Relaxed crystal structures

V3MoO6 (R-3), relaxed in r2SCAN+U:
{"group": "R-3", "cell": {"a": 8.677, "c": 10.096}, "sites": [["V", "18f", 0.0443, 0.2617, 0.2051], ["Mo", "3a", 0, 0, 0], ["Mo", "3b", 0, 0, 0.5], ["O", "18f", 0.0183, 0.2232, 0.3981], ["O", "18f", 0.0291, 0.1919, 0.8649]]}
